Relaxed structures: amorphous As40Se40Te20

A learned potential made each cell by melting and quenching, and DFT then relaxed it at 0 K.

A cell of the glass, with its volume free (As40Se40Te20), relaxed in r2SCAN+rVV10:
100
Lattice="14.3905 0 0 0 14.3905 0 0 0 14.3905" pbc="T T T"
Te 1.033 5.422 0.124
As 5.734 10.171 0.067
As 0.235 2.866 0.152
Se 7.8 11.458 0.235
Te 6.924 2.95 0.318
As 0.458 13.581 0.314
Se 7.487 0.446 0.712
Te 4.568 12.498 0.652
Se 3.595 1.19 0.964
Se 12.489 2.861 1.243
Te 1.984 11.552 1.187
Te 9.17 4.059 1.444
As 0.168 8.091 1.425
Te 9.083 7.86 1.501
As 11.181 13.029 1.453
As 3.932 3.484 2.057
As 5.896 6.984 2.211
Se 5.32 9.35 2.304
Se 13.374 13.637 2.267
Se 13.224 6.496 2.62
Se 13.299 9.958 2.578
As 10.459 0.696 2.681
Se 3.537 6.243 2.664
As 2.114 0.683 2.775
As 7.996 0.549 3.066
Se 2.013 3.021 3.497
Se 7.426 12.665 3.64
Se 5.631 3.038 3.72
As 12.714 8.299 4.215
As 1.564 9.889 4.27
Te 3.901 14.068 4.472
Se 12.905 3.309 4.608
Se 10.983 0.018 4.976
As 3.687 7.115 4.983
Se 0.545 11.972 4.967
Se 9.512 10.742 5.11
Se 9.088 7.251 5.343
Se 5.878 6.246 5.422
As 4.296 2.074 5.503
Te 10.622 3.988 5.544
Se 0.308 8.349 5.631
As 9.499 1.665 5.911
As 6.992 8.324 5.922
As 8.317 12.678 5.901
Te 3.466 10.178 6.078
Se 0.583 0.657 6.189
Se 6.383 1.182 6.446
Te 2.535 5.321 6.546
As 13.008 2.017 6.638
As 2.139 12.388 6.707
Se 12.125 6.582 6.872
As 11.088 10.182 6.854
Se 6.405 11.638 7.074
Se 7.97 4.355 7.269
As 10.178 7.872 7.407
Se 0.057 3.492 7.994
As 4.607 4.796 8.169
As 13.172 12.616 8.239
Se 7.057 8.002 8.346
As 6.913 2.523 8.444
As 1.032 1.354 8.493
As 4.763 7.31 8.629
Te 9.183 1.061 8.724
Se 9.905 11.109 8.751
Se 0.884 11.585 8.794
As 6.518 13.002 9.044
Se 4.212 13.746 9.054
As 12.685 5.933 9.218
Te 13.345 9.314 9.346
As 8.85 5.396 9.376
Te 11.068 3.887 9.567
Te 13.196 0.402 9.678
Te 2.734 4.3 10.011
As 11.916 11.438 10.054
Se 11.497 7.666 10.359
Te 4.255 10.106 10.478
Te 1.566 7.688 10.596
Se 7.442 4.359 10.924
Se 6.428 11.449 10.897
As 5.372 7.763 10.988
As 4.127 13.835 11.49
Se 2.005 0.685 11.639
Te 8.876 1.467 11.565
Se 5.347 1.541 11.836
Te 9.835 13.295 12.044
Te 13.774 3.118 12.077
As 3.228 2.672 12.189
As 3.435 6.675 12.153
Se 8.336 8.584 12.403
As 13.652 5.897 12.549
As 1.245 9.485 12.528
Se 13.352 12.489 13.168
Se 13.558 8.552 13.599
As 11.695 14.193 13.656
Se 11.548 5.933 13.774
As 8.282 6.533 13.756
Se 2.99 8.474 13.816
As 11.016 3.6 13.862
As 9.469 9.817 14.123
Se 5.836 6.245 14.287

A cell of the glass, with its volume free (As40Se40Te20), relaxed in r2SCAN+rVV10:
100
Lattice="14.5316 0 0 0 14.5316 0 0 0 14.5316" pbc="T T T"
Se 0.143 5.872 0
As 13.281 11.299 0.113
Te 11.507 3.095 0.219
As 6.06 1.121 0.262
Se 8.5 1.139 0.598
Se 3.036 1.398 0.625
Se 11.957 13.221 0.792
As 1.618 13.972 0.763
As 9.544 7.633 0.967
Te 14.026 3.594 1.106
As 3.809 9.173 1.331
Se 5.812 13.533 1.441
Se 8.503 5.475 1.534
As 8.252 13.48 1.574
Se 8.054 9.282 1.944
Se 0.152 0.609 2.307
Te 1.964 7.596 2.349
Se 13.628 10.306 2.267
As 4.85 4.214 2.38
As 11.237 10.156 2.736
Se 11.144 7.726 2.796
Se 3.51 10.965 2.924
As 12.978 13.485 2.929
Te 10.219 4.497 3.111
As 2.515 3.845 3.338
Te 11.146 0.779 3.367
Te 5.645 6.49 3.381
As 5.845 11.276 3.577
Te 6.404 2.586 3.693
As 3.406 7.296 4.534
Te 2.746 1.501 4.611
Se 1.249 12.466 4.814
Se 5.516 13.206 4.946
As 9.177 12.207 5.138
As 8.885 5.041 5.315
Se 2.524 5.211 5.279
Te 11.36 10.682 5.335
Se 5.942 9.805 5.521
As 9.032 7.535 5.689
Te 0.099 8.777 5.7
As 10.581 14.199 5.668
Se 8.787 1.297 5.869
Se 14.137 2.459 6.208
As 11.414 7.023 6.18
Te 6.214 3.502 6.257
As 1.864 10.725 6.369
As 14.197 13.318 6.472
Se 10.838 4.677 6.706
As 5.653 11.737 6.913
Te 4.001 1.912 7.045
As 0.953 0.76 7.273
As 14.513 5.61 7.589
Te 8.241 11.999 7.612
Se 5.671 6.74 7.715
As 12.658 2.444 8.143
Te 8.177 6.755 8.091
Se 0.701 11.91 8.142
As 9.213 1 8.182
As 14.182 8.047 8.201
Se 11.753 8.063 8.311
Se 2.162 5.096 8.541
Se 11.411 12.243 8.787
As 2.728 8.668 8.934
Te 5.374 9.002 9.028
As 7.148 0.132 9.163
As 8.77 3.232 9.21
Se 13.074 4.632 9.227
Se 14.024 0.819 9.283
Se 6.523 2.556 9.776
As 11.007 14.283 10.114
As 2.793 6.527 10.318
Se 2.069 10.178 10.663
Se 13.173 10.022 10.814
As 11.035 11.088 10.904
Se 8.659 14.008 10.955
Se 2.881 1.98 11.324
Se 0.716 7.19 11.357
As 2.226 14.175 11.467
As 9.069 2.606 11.615
As 6.743 5.547 11.632
Te 5.367 11.474 11.726
Te 11.695 2.337 12.003
Se 11.667 13.093 12.106
Se 9.024 5.012 12.153
As 3.756 9.429 12.233
As 13.986 5.329 12.256
Se 11.956 6.686 12.257
Se 5.785 0.277 12.514
Te 8.185 9.093 12.482
As 13.122 8.716 12.855
As 4.043 13.298 13.058
Se 0.464 14.234 13.13
As 1.807 2.594 13.353
Se 6.626 7.206 13.387
Te 5.785 4.124 13.625
Te 3.086 4.887 13.78
Se 11.344 9.989 13.89
Se 2.411 10.139 14.111
Se 8.701 12.234 14.07
As 7.16 10.457 14.483

A cell of the glass, with its volume free (As40Se40Te20), relaxed in r2SCAN+rVV10:
100
Lattice="14.4949 0 0 0 14.4949 0 0 0 14.4949" pbc="T T T"
Se 3.538 10.079 0.217
As 0.307 10.825 0.258
Se 11.102 1.038 0.401
As 1.519 5.058 0.697
Se 8.779 5.698 0.756
As 2.415 12.156 0.794
As 10.11 13.401 0.755
As 4.235 7.001 0.917
Se 3.871 4.601 0.969
As 14.256 2.346 1.14
Se 1.846 7.326 1.459
Se 13.104 0.304 1.674
Se 7.923 10.495 1.684
As 1.88 1.312 2.017
As 10.328 10.448 2.022
Se 8.403 14.239 2.214
Te 8.535 3.886 2.504
Te 13.516 11.331 2.528
Se 5.756 7.594 2.64
Te 10.846 7.978 2.716
Te 4.91 12.493 2.895
Te 5.127 0.719 3.046
Se 1.025 13.978 3.176
Se 10.889 3.251 3.266
As 7.565 12.232 3.337
As 13.258 8.876 3.535
As 2.473 2.994 3.756
Se 0.142 3.032 4.501
Te 1.638 9.889 4.547
Se 5.973 3.565 4.63
Te 10.057 11.175 4.682
As 5.248 6.943 4.933
As 3.5 1.111 5.112
Se 12.226 0.005 5.283
Te 8.2 0.366 5.348
As 7.209 5.517 5.439
As 11.604 3.796 5.5
As 11.995 9.505 5.59
As 11.735 6.345 5.731
As 0.819 6.242 5.823
Se 6.488 8.841 5.787
As 0.609 11.924 5.922
Se 2.346 8.118 6.302
As 10.33 13.517 6.337
As 4.878 2.674 6.534
As 1.068 2.567 6.649
Se 9.715 3.255 6.882
Se 2.231 4.678 7.034
As 4.727 9.905 7.051
Se 13.339 10.782 7.12
Se 9.881 6.791 7.153
Se 6.058 11.84 7.549
As 13.286 0.19 7.551
Te 6.596 0.944 7.569
Te 13.518 6.499 7.679
Se 6.73 5.361 7.778
As 8.194 10.802 7.932
Se 13.613 2.566 8.046
Te 2.069 11.692 8.109
As 10.473 4.866 8.518
Se 11.127 0.458 8.627
Te 4.446 6.427 8.74
Te 2.248 14.165 9.268
As 4.802 8.926 9.42
Se 8.552 12.69 9.426
Se 7.505 8.943 9.51
Te 1.971 8.023 9.588
Te 10.794 8.84 9.943
As 10.942 12.861 9.882
As 8.552 4.768 10.107
Se 0.034 14.297 10.519
Se 9.312 2.515 10.684
As 5.725 3.108 10.921
As 7.308 1.183 11.07
Te 13.239 8.692 11.315
As 14.061 11.869 11.252
Se 3.662 2.045 11.424
As 7.518 10.473 11.427
Se 1.786 11.122 11.66
Se 9.82 5.875 11.871
As 10.025 10.397 11.894
Se 10.803 14.176 11.939
As 13.114 5.206 12.138
Se 4.8 12.563 12.3
Te 1.817 7.915 12.365
Se 12.655 2.976 12.497
Te 1.446 5.12 12.458
As 2.58 13.142 12.931
Se 6.471 9.051 13.035
Te 6.437 4.418 13.094
As 8.835 13.342 13.096
Se 7.569 0.885 13.435
Se 0.676 2.126 13.379
As 9.073 4.128 13.376
Se 13.387 12.366 13.552
Se 10.057 8.868 13.748
As 12.474 8.501 13.883
Te 3.317 1.434 14.03
As 5.597 11.116 14.129
Se 12.63 6.126 14.35

A cell of the glass, with its volume free (As40Se40Te20), relaxed in r2SCAN+rVV10:
100
Lattice="14.4318 0 0 0 14.4318 0 0 0 14.4318" pbc="T T T"
As 13.993 11.343 0.086
Se 3.788 3.132 0.296
As 9.591 13.386 0.325
Se 0.939 9.344 0.465
As 3.62 5.566 0.599
Se 1.236 5.866 0.58
As 9.824 4.556 0.721
Se 7.459 4.272 0.759
As 6.202 12.111 0.846
Te 3.988 9.118 1.14
As 11.081 0.742 1.323
Se 12.171 10.165 1.308
Se 12.754 4.063 1.457
Te 6.5 8.061 1.464
As 13.552 8.21 1.64
Se 0.657 0.921 1.727
As 0.654 3.968 2.074
As 8.008 13.118 2.213
Se 9.34 1.854 2.566
Se 2.898 12.58 2.611
Se 8.895 10.962 2.771
As 7.195 5.433 2.924
Se 3.968 5.193 2.991
Se 11.793 13.665 3.086
Se 9.413 6.461 3.228
As 4.619 10.811 3.187
As 4.36 14.285 3.524
As 3.491 7.4 3.925
As 10.988 2.808 3.982
Te 14.425 8.493 4.174
Te 13.737 11.226 4.291
Te 14.305 5.23 4.36
Te 6.015 8.381 4.389
Se 7.206 3.722 4.708
Se 2.867 1.196 4.837
As 0.963 14.114 4.881
As 11.812 0.631 5.034
Se 14.012 1.667 5.006
As 7.262 0.118 5.064
Se 3.169 10.436 5.139
As 8.322 11.011 5.12
Se 5.437 12.981 5.329
Se 10.315 9.718 5.565
As 9.37 3.565 5.727
Te 9.991 6.094 5.711
As 1.914 4.35 5.833
Se 9.125 13.219 5.815
Te 3.251 6.548 6.419
Se 4.738 9.521 6.626
As 14.363 11.181 6.866
Se 7.028 1.501 7.11
Se 1.059 13.341 7.188
Te 13.234 7.854 7.452
As 4.884 0.829 7.884
Se 0.694 4.283 7.93
As 10.523 10.189 7.94
Te 12.177 12.268 7.876
As 11.894 1.674 8.306
Se 4.28 3.155 8.327
Se 8.381 11.199 8.401
Te 10.763 4.103 8.475
Se 6.905 6.323 9.015
As 1.128 7.899 8.956
Se 9.997 0.403 9.146
As 2.042 2.603 9.096
Se 1.44 10.258 9.431
Te 11.423 7.571 9.504
As 4.163 12.652 9.733
Se 5.68 0.071 10.035
As 4.784 5.74 10.033
As 5.684 9.492 9.951
Se 12.303 5.245 10.226
Se 13.224 2.016 10.275
As 8.178 9.743 10.359
As 8.638 5.437 10.516
Se 7.456 3.374 11.008
Te 1.997 13.405 11.034
As 13.214 14.095 10.976
Se 0.381 7.488 11.202
Te 1.969 3.968 11.375
As 10.745 14.338 11.392
Se 4.971 11.241 11.483
Se 10.48 11.956 11.532
Te 4.434 7.901 11.584
As 8.048 11.824 11.666
As 1.218 9.699 11.795
As 5.715 4.619 12.074
Se 13.528 10.815 12.188
As 4.084 2.746 12.375
Te 8.061 7.099 12.558
Se 10.578 3.498 13.096
Se 13.41 0.168 13.337
Se 12.094 6.837 13.378
Te 8.237 0.786 13.481
As 12.744 4.46 13.452
Te 2.554 12.801 13.713
Te 5.601 14.163 13.8
Te 7.787 10.467 13.899
As 1.261 0.807 13.974
As 9.942 6.955 14.371

A cell of the glass, with its volume free (As40Se40Te20), relaxed in r2SCAN+rVV10:
100
Lattice="14.4025 0 0 0 14.4025 0 0 0 14.4025" pbc="T T T"
Se 5.704 0.13 0.139
Se 13.375 1.533 0.131
As 3.645 9.594 0.141
Te 4.403 4.519 0.366
Se 0.58 4.925 0.419
As 7.918 5.151 0.361
Se 8.271 12.272 0.497
Te 0.826 12.991 0.923
Se 8.42 2.898 1.018
Te 12.713 11.597 1.008
Se 2.415 7.744 1.109
As 7.177 8.617 1.211
Se 13.046 7.511 1.663
Te 3.176 11.678 1.756
As 4.365 6.616 1.971
Se 12.066 3.986 2.069
As 11.088 6.204 2.144
Te 5.079 2.738 2.436
Te 9.332 9.457 2.56
Te 10.848 0.614 2.73
Se 5.725 9.746 2.776
Te 2.979 1.099 3.2
As 9.029 3.186 3.352
Se 0.733 9.646 3.427
As 7.582 11.2 3.488
Se 1.145 6.1 3.659
As 12.884 8.877 3.652
Te 7.654 5.481 3.752
As 3.392 5.401 3.975
Se 1.022 2.309 4.242
As 9.085 13.927 4.393
Te 7.284 1.544 4.48
Se 12.929 12.366 4.555
As 12.193 1.175 4.993
As 9.783 6.219 5.231
Se 1.844 12.73 5.15
As 12.243 3.655 5.367
As 0.249 10.927 5.432
Te 10.745 11.224 5.359
Te 4.325 7.289 5.694
Se 12.979 7.511 5.717
Se 7.609 10.555 5.864
Se 5.113 13.304 5.876
As 0.613 6.254 5.981
As 10.107 0.698 6.33
As 1.564 3.002 6.526
Se 10.132 4.165 6.456
Se 5.662 3.573 6.635
As 7.4 12.846 6.585
Se 2.117 8.089 6.651
As 0.63 13.862 6.91
Se 8.738 7.547 6.973
Te 13.511 2.868 7.534
Se 2.332 1.014 7.653
Te 10.732 12.991 7.751
As 4.295 5.068 7.885
Se 3.149 10.888 8.076
As 4.343 13.012 8.148
As 5.664 1.922 8.571
As 8.651 5.993 8.845
Se 5.979 8.677 8.856
Te 1.022 12.023 8.864
Se 7.963 2.612 8.951
As 6.141 6.329 9.113
Te 6.75 12.339 9.074
As 12.811 7.292 9.294
As 9.535 9.568 9.367
Se 11.089 0.78 9.489
Se 11.941 9.557 9.538
Se 4.175 3.386 9.799
Se 11.097 4.221 10.134
Se 0.415 8.27 10.197
Se 3.178 6.895 10.352
As 9.034 1.204 10.65
Se 9.173 7.516 10.657
As 4.394 9.018 10.73
Te 0.106 4.519 11.024
Se 5.205 0.228 11.061
Se 9.251 11.332 11.054
As 5.16 5.825 11.357
As 12.269 5.939 11.361
As 11.506 12.166 11.444
Se 14.244 13.93 11.436
As 10.063 3.079 12.011
As 12.531 1.056 12.32
Te 7.684 4.164 12.262
Se 5.692 7.924 12.469
As 0.298 7.821 12.598
Te 1.785 10.017 12.714
Se 5.903 11.163 12.657
As 1.684 5.693 12.764
As 1.782 13.702 12.828
As 4.726 1.625 12.896
As 6.998 13.354 12.94
Se 10.851 13.825 13.048
Te 12.264 10.235 13.15
Se 2.302 1.541 13.359
As 7.867 10.197 13.764
As 12.916 3.901 14.208
Se 10.078 6.368 14.375

A cell of the glass, with its volume free (As40Se40Te20), relaxed in r2SCAN+rVV10:
100
Lattice="14.4765 0 0 0 14.4765 0 0 0 14.4765" pbc="T T T"
Se 4.542 10.154 0.032
Se 1.006 11.854 0.21
As 2.219 5.618 0.563
Te 10.389 5.148 0.829
As 0.493 0.656 1.301
Se 6.876 4.239 1.318
Te 4.441 6.821 1.314
Se 9.366 1.087 1.372
Se 0.026 3.021 1.743
As 8.108 6.314 1.67
Se 12.781 14.142 1.832
As 11.575 1.741 2.127
Se 0.741 8.399 2.152
Te 10.37 11.539 2.224
As 0.748 10.762 2.381
Te 12.834 9.741 2.615
As 8.457 2.962 2.694
Te 11.853 6.059 2.976
As 8.356 9.591 2.961
Te 3.644 3.361 3.177
Te 7.046 11.905 3.228
Se 1.927 0.13 3.334
Te 6.856 1.025 3.584
Te 4.325 11.6 3.675
As 1.145 3.062 3.893
Se 0.961 5.535 4.254
Te 6.529 7.821 4.369
Se 11.112 1.812 4.518
As 3.351 5.686 4.471
Se 9.803 9.372 4.879
Te 0.702 13.049 4.907
As 9.706 14.389 5.012
Te 10.179 5.384 5.102
Se 2.658 8.825 5.168
Se 6.73 4.06 5.373
As 5.546 1.991 5.667
As 8.496 7.69 5.979
As 4.287 10.374 6.013
Se 11.349 12.779 6.06
As 13.786 0.39 6.214
Se 11.803 6.469 6.72
As 8.058 11.617 6.75
Se 3.469 5.009 6.831
As 13.375 4.569 6.864
Te 1.286 1.999 7.01
As 5.795 5.596 7.011
Se 9.172 1.055 7.117
As 1.753 8.185 7.307
As 6.851 1.122 7.637
As 2.732 11.697 7.588
Se 0.799 10.326 7.801
Te 6.124 13.077 7.82
Se 11.928 2.974 8.017
Se 7.348 9.658 7.987
As 10.065 12.422 8.084
Se 11.058 10.225 8.376
Te 13.794 13.539 8.46
Te 8.838 4.55 8.595
Se 3.806 8.295 8.606
Se 14.25 5.411 8.966
Se 6.305 4.424 9.069
As 1.079 0.804 9.313
As 4.118 10.555 9.329
Se 3.308 14.263 9.477
As 13.384 3.33 9.924
Se 3.178 3.351 10.019
As 8.68 6.641 10.2
Se 10.942 7.374 10.294
Te 7.761 9.997 10.483
As 8.844 1.563 10.656
As 10.476 9.77 10.661
As 11.26 0.886 10.817
As 3.393 1.29 11.341
Se 2.514 6.716 11.332
As 8.243 13.644 11.293
Se 2.824 10.719 11.367
Se 5.763 1.398 11.594
Se 11.862 4.193 11.621
As 1.793 4.459 11.672
Te 13.619 10.214 11.652
Se 10.617 13.176 11.671
Se 0.023 13.761 11.936
Te 8.169 5.265 12.476
As 4.764 11.567 12.551
Se 8.686 2.65 12.762
As 11.589 2.172 12.911
Te 14.219 1.587 12.991
Se 13.786 6.644 13.195
As 1.595 7.448 13.411
As 13.432 12.17 13.427
Se 3.17 3.948 13.596
As 5.126 8.011 13.577
Se 7.704 13.544 13.642
As 5.769 0.486 13.849
Se 3.853 13.46 13.771
As 7.611 7.707 13.947
Se 10.833 8.433 14.022
As 13.234 8.856 13.962
As 10.152 10.716 14.116
Se 7.818 10.127 14.176
